Relaxed structures: CoPd3

Films of CoPd3 with (11-20) faces were cut to different thicknesses. Each has the bulk's composition, and bare surfaces. Indices refer to the conventional cell of the ordered crystal (R-3m). On the cubic axes of the simpler crystal in which Co and Pd aren't told apart, (11-20) is of the type {110}. The in-plane lattice was held at the bulk's, and all atoms relaxed.

CoPd3 (R-3m), spin-polarized, relaxed in PBEsol (VASP):
{"group": "R-3m", "cell": {"a": 2.698, "c": 26.048}, "sites": [["Co", "3a", 0, 0, 0], ["Pd", "3b", 0, 0, 0.5], ["Pd", "6c", 0, 0, 0.255]]}

CoPd3 (R-3m), spin-polarized, relaxed in GAM (VASP):
{"group": "R-3m", "cell": {"a": 2.783, "c": 26.777}, "sites": [["Co", "3a", 0, 0, 0], ["Pd", "3b", 0, 0, 0.5], ["Pd", "6c", 0, 0, 0.2548]]}

The (11-20) surface of CoPd3 (R-3m), 4.0 Å film, spin-polarized, relaxed in PBEsol (VASP):
12
Lattice="8.8211 0 0 -0.8252 4.5997 0 0 0 15.698" pbc="T T F"
Pd 4.411 0 6.53
Pd 1.837 1.165 6.525
Pd 6.159 3.435 6.525
Co -0.413 2.3 6.76
Co 0 0 7.849
Pd 6.481 1.126 7.849
Pd 3.998 2.3 7.849
Pd 1.515 3.474 7.849
Co -0.413 2.3 8.938
Pd 4.411 0 9.168
Pd 1.837 1.165 9.173
Pd 6.159 3.435 9.173

The (11-20) surface of CoPd3 (R-3m), 4.0 Å film, spin-polarized, relaxed in GAM (VASP):
12
Lattice="9.069 -0.0052 0 -0.8511 4.7441 0 0 0 15.698" pbc="T T F"
Pd 4.534 -0.003 6.453
Pd 1.869 1.208 6.464
Pd 6.349 3.531 6.464
Co -0.426 2.372 6.734
Co 0 0 7.849
Pd 6.669 1.148 7.849
Pd 4.109 2.369 7.849
Pd 1.549 3.591 7.849
Co -0.426 2.372 8.964
Pd 4.534 -0.003 9.245
Pd 1.869 1.208 9.234
Pd 6.349 3.531 9.234

The (11-20) surface of CoPd3 (R-3m), 5.4 Å film, spin-polarized, relaxed in PBEsol (VASP):
16
Lattice="8.8211 0 0 -0.8252 4.5997 0 0 0 17.047" pbc="T T F"
Pd 4.411 0 6.514
Pd 1.819 1.189 6.516
Pd 6.177 3.411 6.516
Co -0.413 2.3 6.895
Co 0 0 7.84
Pd 6.486 1.104 7.802
Pd 3.998 2.3 7.789
Pd 1.51 3.496 7.802
Pd 1.923 1.196 9.245
Co -0.413 2.3 9.207
Pd 6.073 3.404 9.245
Pd 4.411 0 9.258
Co 0 0 10.152
Pd 6.589 1.111 10.531
Pd 3.998 2.3 10.533
Pd 1.407 3.489 10.531

The (11-20) surface of CoPd3 (R-3m), 5.4 Å film, spin-polarized, relaxed in GAM (VASP):
16
Lattice="9.069 -0.0052 0 -0.8511 4.7441 0 0 0 17.047" pbc="T T F"
Pd 4.534 -0.003 6.404
Pd 1.844 1.226 6.404
Pd 6.373 3.513 6.404
Co -0.426 2.372 6.838
Pd 6.68 1.127 7.816
Pd 4.109 2.369 7.776
Pd 1.538 3.612 7.816
Co 0 0 7.852
Pd 1.963 1.239 9.231
Co -0.426 2.372 9.195
Pd 6.255 3.499 9.231
Pd 4.534 -0.003 9.271
Co 0 0 10.209
Pd 6.799 1.14 10.643
Pd 4.109 2.369 10.643
Pd 1.419 3.598 10.643

The (11-20) surface of CoPd3 (R-3m), 6.7 Å film, spin-polarized, relaxed in PBEsol (VASP):
20
Lattice="8.8211 0 0 -0.8252 4.5997 0 0 0 18.3961" pbc="T T F"
Pd 4.411 0 6.531
Pd 1.81 1.157 6.543
Pd 6.186 3.442 6.543
Co -0.413 2.3 6.89
Pd 6.488 1.124 7.796
Pd 3.998 2.3 7.773
Pd 1.507 3.476 7.796
Co 0 0 7.944
Pd 4.411 0 9.198
Pd 1.904 1.169 9.198
Co -0.413 2.3 9.198
Pd 6.092 3.43 9.198
Co 0 0 10.452
Pd 6.488 1.124 10.6
Pd 3.998 2.3 10.623
Pd 1.507 3.476 10.6
Co -0.413 2.3 11.506
Pd 4.411 0 11.865
Pd 1.81 1.157 11.853
Pd 6.186 3.442 11.853

The (11-20) surface of CoPd3 (R-3m), 6.7 Å film, spin-polarized, relaxed in GAM (VASP):
20
Lattice="9.069 -0.0052 0 -0.8511 4.7441 0 0 0 18.3961" pbc="T T F"
Pd 4.534 -0.003 6.387
Pd 1.833 1.2 6.419
Pd 6.385 3.539 6.419
Co -0.426 2.372 6.834
Pd 4.109 2.369 7.735
Pd 6.678 1.14 7.768
Pd 1.54 3.599 7.768
Co 0 0 7.936
Pd 4.534 -0.003 9.198
Pd 1.953 1.227 9.198
Co -0.426 2.372 9.198
Pd 6.265 3.512 9.198
Co 0 0 10.46
Pd 6.678 1.14 10.628
Pd 1.54 3.599 10.628
Pd 4.109 2.369 10.661
Co -0.426 2.372 11.562
Pd 4.534 -0.003 12.009
Pd 1.833 1.2 11.977
Pd 6.385 3.539 11.977

The (11-20) surface of CoPd3 (R-3m), 8.1 Å film, spin-polarized, relaxed in PBEsol (VASP):
24
Lattice="8.8211 0 0 -0.8252 4.5997 0 0 0 19.7451" pbc="T T F"
Pd 4.411 0 6.516
Pd 1.804 1.165 6.519
Pd 6.192 3.435 6.519
Co -0.413 2.3 6.931
Pd 6.491 1.117 7.807
Pd 3.998 2.3 7.774
Pd 1.505 3.483 7.807
Co 0 0 7.927
Pd 4.411 0 9.196
Pd 1.891 1.167 9.19
Pd 6.105 3.432 9.19
Co -0.413 2.3 9.27
Co 0 0 10.475
Pd 3.998 2.3 10.549
Pd 6.518 1.133 10.555
Pd 1.478 3.467 10.555
Co -0.413 2.3 11.819
Pd 1.918 1.183 11.938
Pd 6.078 3.417 11.938
Pd 4.411 0 11.971
Co 0 0 12.814
Pd 6.604 1.135 13.226
Pd 3.998 2.3 13.229
Pd 1.392 3.465 13.226

The (11-20) surface of CoPd3 (R-3m), 8.1 Å film, spin-polarized, relaxed in GAM (VASP):
24
Lattice="9.069 -0.0052 0 -0.8511 4.7441 0 0 0 19.7451" pbc="T T F"
Pd 4.534 -0.003 6.348
Pd 1.817 1.201 6.376
Pd 6.401 3.538 6.376
Co -0.426 2.372 6.87
Pd 4.109 2.369 7.699
Pd 6.679 1.133 7.761
Pd 1.538 3.605 7.761
Co 0 0 7.916
Pd 4.534 -0.003 9.164
Pd 1.944 1.23 9.154
Pd 6.273 3.509 9.154
Co -0.426 2.372 9.258
Co 0 0 10.487
Pd 6.699 1.137 10.591
Pd 4.109 2.369 10.582
Pd 1.519 3.602 10.591
Co -0.426 2.372 11.829
Pd 4.534 -0.003 12.046
Pd 1.964 1.233 11.984
Pd 6.254 3.506 11.984
Co 0 0 12.875
Pd 6.826 1.166 13.369
Pd 4.109 2.369 13.397
Pd 1.392 3.573 13.369
